Relaxed structures: Fm-3m NaI(100) on I4/mcm RbN3(112)

8 cells of NaI(100) on 3 of RbN3(112), with [011] along [1-10]; the film is strained by −2.0% and −4.4% in the plane and +1.6% along its normal. The learned potential PET-MAD placed the film on the substrate, for up to three pairs of terminations. DFT then relaxed up to 6 Å on each side of the interface, with the rest of the substrate held and the rest of the film rigid, and the same atoms of each slab alone.

The interface (48 I, 126 N, 48 Na and 42 Rb atoms), relaxed in r2SCAN+rVV10:
264
Lattice="0 8.8459 0 -17.2584 0 0 0 0 50.4" pbc="T T F"
N -17.138 6.641 6.554
N -11.385 6.641 6.554
N -5.632 6.641 6.554
Rb -15.313 4.462 6.982
Rb -9.56 4.462 6.982
Rb -3.807 4.462 6.982
Rb -15.312 8.815 6.985
Rb -9.56 8.815 6.985
Rb -3.807 8.815 6.985
N -12.416 1.039 7.082
N -6.663 1.039 7.082
N -0.911 1.039 7.082
N -12.414 2.215 7.074
N -6.661 2.215 7.074
N -0.908 2.215 7.074
N -12.412 3.392 7.061
N -6.659 3.392 7.061
N -0.906 3.392 7.061
N -12.4 6.641 7.131
N -6.647 6.641 7.131
N -0.894 6.641 7.131
N -13.425 6.64 7.717
N -7.672 6.64 7.717
N -1.919 6.64 7.717
N -14.99 2.215 8.992
N -9.237 2.215 8.992
N -3.484 2.215 8.992
N -15.852 2.217 9.794
N -10.099 2.217 9.794
N -4.346 2.217 9.794
N -15.835 5.455 9.838
N -10.082 5.455 9.838
N -4.329 5.455 9.838
N -15.837 6.631 9.828
N -10.084 6.631 9.828
N -4.331 6.631 9.828
N -15.84 7.806 9.827
N -10.087 7.806 9.827
N -4.335 7.806 9.827
Rb -12.961 4.433 9.857
Rb -7.208 4.433 9.857
Rb -1.455 4.433 9.857
Rb -12.965 8.84 9.862
Rb -7.212 8.84 9.862
Rb -1.459 8.84 9.862
N -16.71 2.216 10.596
N -10.957 2.216 10.596
N -5.204 2.216 10.596
N -12.552 6.634 11.954
N -6.8 6.634 11.954
N -1.047 6.634 11.954
Rb -16.338 0 12.71
Rb -10.585 0 12.71
Rb -4.832 0 12.71
N -13.462 1.029 12.71
N -7.709 1.029 12.71
N -1.956 1.029 12.71
N -13.462 2.212 12.71
N -7.709 2.212 12.71
N -1.956 2.212 12.71
N -13.462 3.394 12.71
N -7.709 3.394 12.71
N -1.956 3.394 12.71
Rb -16.338 4.423 12.71
Rb -10.585 4.423 12.71
Rb -4.832 4.423 12.71
N -13.462 6.634 12.71
N -7.709 6.634 12.71
N -1.956 6.634 12.71
N -14.371 6.634 13.467
N -8.618 6.634 13.467
N -2.866 6.634 13.467
N -15.953 2.212 14.782
N -10.2 2.212 14.782
N -4.447 2.212 14.782
Rb -13.986 0 15.539
Rb -8.233 0 15.539
Rb -2.48 0 15.539
N -16.862 2.212 15.539
N -11.109 2.212 15.539
N -5.357 2.212 15.539
Rb -13.986 4.423 15.539
Rb -8.233 4.423 15.539
Rb -2.48 4.423 15.539
N -16.862 5.452 15.539
N -11.109 5.452 15.539
N -5.357 5.452 15.539
N -16.862 6.634 15.539
N -11.109 6.634 15.539
N -5.357 6.634 15.539
N -16.862 7.817 15.539
N -11.109 7.817 15.539
N -5.357 7.817 15.539
N -12.019 2.212 16.295
N -6.266 2.212 16.295
N -0.513 2.212 16.295
N -13.6 6.634 17.61
N -7.848 6.634 17.61
N -2.095 6.634 17.61
Rb -11.634 0 18.367
Rb -5.881 0 18.367
Rb -0.128 0 18.367
N -14.51 1.029 18.367
N -8.757 1.029 18.367
N -3.004 1.029 18.367
N -14.51 2.212 18.367
N -8.757 2.212 18.367
N -3.004 2.212 18.367
N -14.51 3.394 18.367
N -8.757 3.394 18.367
N -3.004 3.394 18.367
Rb -11.634 4.423 18.367
Rb -5.881 4.423 18.367
Rb -0.128 4.423 18.367
N -14.51 6.634 18.367
N -8.757 6.634 18.367
N -3.004 6.634 18.367
N -15.419 6.634 19.123
N -9.667 6.634 19.123
N -3.914 6.634 19.123
N -17.044 2.201 20.421
N -11.249 2.206 20.424
N -5.494 2.201 20.441
Rb -9.261 4.437 21.121
Rb -9.247 0.045 21.179
N -12.123 2.199 21.213
N -6.376 2.179 21.218
N -0.687 2.188 21.177
Rb -3.501 4.456 21.168
N -12.178 5.457 21.226
N -6.404 5.466 21.155
N -0.653 5.461 21.217
N -12.148 6.633 21.231
N -6.409 6.643 21.172
N -0.649 6.638 21.235
N -12.118 7.811 21.237
N -6.412 7.82 21.189
Rb -3.522 8.809 21.223
Rb -15.036 0.054 21.328
Rb -15.07 4.37 21.295
N -0.642 7.815 21.255
N -1.589 2.175 21.933
N -12.993 2.188 22.005
N -7.262 2.158 21.996
N -8.882 6.689 23.175
N -3.181 6.605 23.473
N -14.411 6.655 23.555
N -16.006 2.417 23.697
N -9.818 3.355 23.729
N -4.171 3.38 23.775
N -4.145 2.208 23.867
Rb -6.926 4.416 23.929
N -15.551 6.621 23.879
N -4.116 1.033 23.966
Rb -1.228 0.028 24.13
Rb -1.2 4.287 24.078
Rb -12.543 4.368 24.124
N -9.627 6.545 24.079
Rb -12.235 8.715 24.138
Rb -6.853 8.782 24.073
N -9.699 2.313 24.25
N -16.68 6.586 24.182
N -4.132 6.556 24.161
N -15.083 2.161 24.38
N -9.578 1.262 24.781
N -5.089 6.508 24.844
N -10.371 6.401 24.976
N -14.152 1.91 25.055
Na -5.283 6.21 27.239
Na -9.678 1.648 27.272
Na -9.772 6.209 27.335
I -7.511 3.936 27.442
I -3.129 3.964 27.44
I -16.186 4.058 27.388
Na -14.033 1.801 27.454
I -16.19 8.434 27.468
I -3.114 8.462 27.51
I -11.842 3.95 27.635
I -7.477 8.353 27.61
I -11.922 8.409 27.726
Na -5.32 1.762 27.771
Na -14.022 6.202 27.833
Na -1.037 6.233 27.836
Na -0.986 1.817 27.945
I -14.015 1.786 30.824
I -9.652 1.768 30.81
Na -16.136 3.984 30.822
Na -11.809 3.96 30.839
Na -7.542 4 30.77
Na -3.224 4.003 30.81
I -9.688 6.189 30.812
I -5.355 6.184 30.759
Na -16.13 8.422 30.809
Na -7.534 8.381 30.832
Na -3.23 8.391 30.813
I -5.358 1.779 30.875
I -14.002 6.192 30.917
I -1.037 6.199 30.907
Na -11.817 8.43 30.881
I -1.059 1.782 30.954
Na -13.993 1.774 34.094
Na -9.678 1.774 34.094
Na -5.364 1.774 34.094
Na -1.049 1.774 34.094
I -16.15 3.985 34.094
I -11.836 3.985 34.094
I -7.521 3.985 34.094
I -3.206 3.985 34.094
Na -13.993 6.197 34.094
Na -9.678 6.197 34.094
Na -5.364 6.197 34.094
Na -1.049 6.197 34.094
I -16.15 8.408 34.094
I -11.836 8.408 34.094
I -7.521 8.408 34.094
I -3.206 8.408 34.094
I -13.993 1.774 37.337
I -9.678 1.774 37.337
I -5.364 1.774 37.337
I -1.049 1.774 37.337
Na -16.15 3.985 37.337
Na -11.836 3.985 37.337
Na -7.521 3.985 37.337
Na -3.206 3.985 37.337
I -13.993 6.197 37.337
I -9.678 6.197 37.337
I -5.364 6.197 37.337
I -1.049 6.197 37.337
Na -16.15 8.408 37.337
Na -11.836 8.408 37.337
Na -7.521 8.408 37.337
Na -3.206 8.408 37.337
I -16.148 3.984 40.529
I -11.833 3.984 40.529
I -7.519 3.984 40.529
I -3.204 3.984 40.529
I -16.148 8.407 40.529
I -11.833 8.407 40.529
I -7.519 8.407 40.529
I -3.204 8.407 40.529
Na -13.988 1.774 40.606
Na -9.673 1.774 40.606
Na -5.358 1.774 40.606
Na -1.044 1.774 40.606
Na -13.988 6.197 40.606
Na -9.673 6.197 40.606
Na -5.358 6.197 40.606
Na -1.044 6.197 40.606
Na -16.14 3.985 43.65
Na -11.825 3.985 43.65
Na -7.511 3.985 43.65
Na -3.196 3.985 43.65
Na -16.14 8.408 43.65
Na -11.825 8.408 43.65
Na -7.511 8.408 43.65
Na -3.196 8.408 43.65
I -13.984 1.773 43.865
I -9.669 1.773 43.865
I -5.354 1.773 43.865
I -1.04 1.773 43.865
I -13.984 6.196 43.865
I -9.669 6.196 43.865
I -5.354 6.196 43.865
I -1.04 6.196 43.865

The strained slab of Fm-3m NaI(100) alone (48 I and 48 Na atoms), relaxed in r2SCAN+rVV10:
96
Lattice="0 8.8459 0 -17.2584 0 0 0 0 30.24" pbc="T T F"
I -16.148 3.984 6.978
I -11.834 3.986 6.97
I -7.517 3.985 6.974
I -3.203 3.988 6.974
I -16.146 8.41 6.971
I -11.834 8.408 6.971
I -7.518 8.408 6.974
I -3.202 8.409 6.98
Na -13.987 1.773 7.182
Na -9.677 1.773 7.181
Na -5.362 1.774 7.18
Na -1.048 1.776 7.198
Na -13.991 6.197 7.178
Na -9.674 6.197 7.178
Na -5.359 6.195 7.183
Na -1.044 6.2 7.176
Na -16.149 3.986 10.212
Na -11.839 3.986 10.21
Na -7.522 3.984 10.211
Na -3.208 3.984 10.21
Na -16.15 8.406 10.209
Na -11.838 8.409 10.21
Na -7.524 8.408 10.21
Na -3.205 8.408 10.218
I -13.994 1.775 10.305
I -9.68 1.775 10.302
I -5.366 1.774 10.303
I -1.051 1.773 10.302
I -13.994 6.197 10.302
I -9.682 6.197 10.302
I -5.367 6.198 10.305
I -1.049 6.196 10.304
Na -13.997 1.774 13.499
Na -9.683 1.774 13.499
Na -5.368 1.774 13.499
Na -1.053 1.774 13.499
I -16.154 3.986 13.499
I -11.84 3.986 13.499
I -7.525 3.986 13.499
I -3.211 3.986 13.499
Na -13.997 6.197 13.499
Na -9.683 6.197 13.499
Na -5.368 6.197 13.499
Na -1.053 6.197 13.499
I -16.154 8.409 13.499
I -11.84 8.409 13.499
I -7.525 8.409 13.499
I -3.211 8.409 13.499
I -13.997 1.774 16.741
I -9.683 1.774 16.741
I -5.368 1.774 16.741
I -1.053 1.774 16.741
Na -16.154 3.986 16.741
Na -11.84 3.986 16.741
Na -7.525 3.986 16.741
Na -3.211 3.986 16.741
I -13.997 6.197 16.741
I -9.683 6.197 16.741
I -5.368 6.197 16.741
I -1.053 6.197 16.741
Na -16.154 8.409 16.741
Na -11.84 8.409 16.741
Na -7.525 8.409 16.741
Na -3.211 8.409 16.741
I -16.152 3.985 19.933
I -11.837 3.985 19.933
I -7.523 3.985 19.933
I -3.208 3.985 19.933
I -16.152 8.408 19.933
I -11.837 8.408 19.933
I -7.523 8.408 19.933
I -3.208 8.408 19.933
Na -13.992 1.775 20.011
Na -9.677 1.775 20.011
Na -5.363 1.775 20.011
Na -1.048 1.775 20.011
Na -13.992 6.197 20.011
Na -9.677 6.197 20.011
Na -5.363 6.197 20.011
Na -1.048 6.197 20.011
Na -16.144 3.986 23.055
Na -11.829 3.986 23.055
Na -7.515 3.986 23.055
Na -3.2 3.986 23.055
Na -16.144 8.409 23.055
Na -11.829 8.409 23.055
Na -7.515 8.409 23.055
Na -3.2 8.409 23.055
I -13.988 1.774 23.27
I -9.673 1.774 23.27
I -5.359 1.774 23.27
I -1.044 1.774 23.27
I -13.988 6.197 23.27
I -9.673 6.197 23.27
I -5.359 6.197 23.27
I -1.044 6.197 23.27
